Relaxed crystal structures

ZnSe2 (Pa-3), relaxed in HSEsol:
{"group": "Pa-3", "cell": {"a": 6.239}, "sites": [["Zn", "4a", 0, 0, 0], ["Se", "8c", 0.3917, 0.3917, 0.3917]]}

MgZn7Se8 (F-43m), relaxed in r2SCAN:
{"group": "F-43m", "cell": {"a": 11.398}, "sites": [["Mg", "4a", 0, 0, 0], ["Zn", "4b", 0.5, 0.5, 0.5], ["Zn", "24g", 0.0001, 0.25, 0.25], ["Se", "16e", 0.1279, 0.1279, 0.1279], ["Se", "16e", 0.6251, 0.6251, 0.6251]]}

MgZn7Se8 (C2), relaxed in r2SCAN:
{"group": "C2", "cell": {"a": 12.741, "b": 5.702, "c": 11.403, "beta": 116.57}, "sites": [["Mg", "2a", 0, 0, 0], ["Zn", "2b", 0, -0.0022, 0.5], ["Zn", "4c", -0.0003, 0.499, 0.2531], ["Zn", "4c", 0.2514, 0.5003, 0.1276], ["Zn", "4c", 0.2486, 0.4975, 0.6223], ["Se", "4c", 0.1288, 0.2596, 0.9356], ["Se", "4c", 0.1279, 0.7418, 0.1943], ["Se", "4c", 0.1242, 0.246, 0.4371], ["Se", "4c", 0.1251, 0.7485, 0.686]]}
